Relaxed structures from a DFT study of the aqueous cleavage of the W-O bond of WO2(OH)-OWO2OH (a cluster model of WO3) by H2O2 (keeping its O-O bond); 3 further explicit waters

They can include metastable forms and fragments. Learned potentials proposed many of the starting structures.

The reactants' complex (10 H, 12 O and 2 W atoms, singlet), relaxed in B3LYP-D4 in a continuum of water:
24
pbc="F F F"
O -0.427 -2.643 -1.266
W -1.217 -1.147 -1.676
O -0.261 -0.339 -2.886
O -2.927 -1.443 -2.405
O -1.287 -0.094 -0.183
W -0.757 0.727 1.553
O -0.61 -0.778 2.427
O -2.308 1.343 2.01
O 0.283 1.912 2.654
O 0.959 -2.906 1.818
O 1.566 -2.413 0.61
O 1.337 0.303 0.716
O -0.528 2.45 0.046
O 1.328 1.588 -1.681
H -3.454 -2.225 -2.161
H 1.245 1.778 2.647
H 0.389 -2.143 2.103
H 0.894 -2.625 -0.086
H 1.501 -0.671 0.633
H 1.529 0.706 -0.165
H -0.255 3.282 0.466
H 0.131 2.28 -0.681
H 1.982 2.089 -2.191
H 0.886 0.969 -2.301

The products' complex (10 H, 12 O and 2 W atoms, singlet), relaxed in B3LYP-D4 in a continuum of water:
24
pbc="F F F"
O 1.91 -2.882 1.597
W 1.355 -1.358 0.999
O -0.194 -0.895 1.912
O 1.036 -1.466 -0.849
O 2.582 -0.152 1.285
W 0.047 2.903 0.885
O -0.053 4.601 1.21
O 0.009 2.63 -0.86
O 1.824 2.474 1.381
O -1.702 2.151 1.391
O -0.644 1.642 2.294
O -0.676 0.329 -1.783
O -2.636 0.094 -0.205
O 1.009 -3.71 -2.111
H 0.003 -0.349 -1.489
H 2.119 1.528 1.38
H -3.487 0.355 -0.592
H -0.413 0.087 2.057
H -1.523 0.176 -1.194
H -0.332 1.245 -1.486
H 0.268 -4.272 -1.831
H -2.398 0.815 0.426
H 1.01 -2.357 -1.352
H 0.885 -3.59 -3.067

An intermediate (10 H, 12 O and 2 W atoms, singlet), relaxed in B3LYP-D4 in a continuum of water:
24
pbc="F F F"
O -1.717 0.472 -2.094
W -2.259 -0.586 -0.826
O -2.002 -2.227 -1.341
O -4.099 -0.373 -0.493
O -1.254 -0.26 0.679
W 0.308 -0.429 1.873
O 0.47 -2.147 1.973
O -0.485 0.03 3.344
O 2.072 0.217 2.385
O 1.299 2.706 1.769
O 0.223 1.912 1.242
O 0.601 1.812 -1.351
O 1.395 -0.501 -0.12
O 0.8 -2.692 -1.5
H -4.537 0.482 -0.654
H 2.798 -0.078 1.811
H 1.902 1.992 2.098
H 0.337 2.001 0.245
H -0.22 1.512 -1.797
H 0.995 2.505 -1.903
H 1.272 0.285 -0.7
H 1.183 -1.31 -0.672
H 1.098 -2.663 -2.423
H -0.178 -2.661 -1.547

An intermediate (10 H, 12 O and 2 W atoms, singlet), relaxed in B3LYP-D4 in a continuum of water:
24
pbc="F F F"
O -3.489 -0.515 -0.409
W -2.058 0.406 -0.705
O -1.499 0.072 -2.317
O -2.471 2.205 -0.53
O -0.643 -0.122 0.448
W 1.729 0.243 -0.047
O 3.447 0.183 -0.211
O 1.264 1.818 -0.622
O 1.628 0.429 1.868
O 1.604 -3.047 -0.195
O 1.745 -2.017 0.798
O 1.213 -0.851 -1.57
O -0.567 3.766 -1.249
O -0.595 -2.13 2.107
H -1.777 2.888 -0.862
H 0.765 0.591 2.281
H -0.643 -1.954 3.062
H 0.942 -2.15 1.375
H 1.354 -2.488 -0.979
H 0.37 -0.649 -2.022
H 0.167 3.127 -1.083
H -0.542 3.945 -2.203
H -1.18 -2.888 1.942
H -0.766 -0.863 1.123

A reactant or product on its own (2 H, 5 O and 1 W atoms, singlet), relaxed in B3LYP-D4 in a continuum of water:
8
pbc="F F F"
O 1.042 1.066 -1.126
W 0.708 -0.128 0.075
O 2.201 -0.542 0.835
O 0.036 -1.712 -0.692
O -0.368 0.666 1.484
O -1.511 0.687 0.573
H -0.507 -1.675 -1.5
H -1.601 1.638 0.351
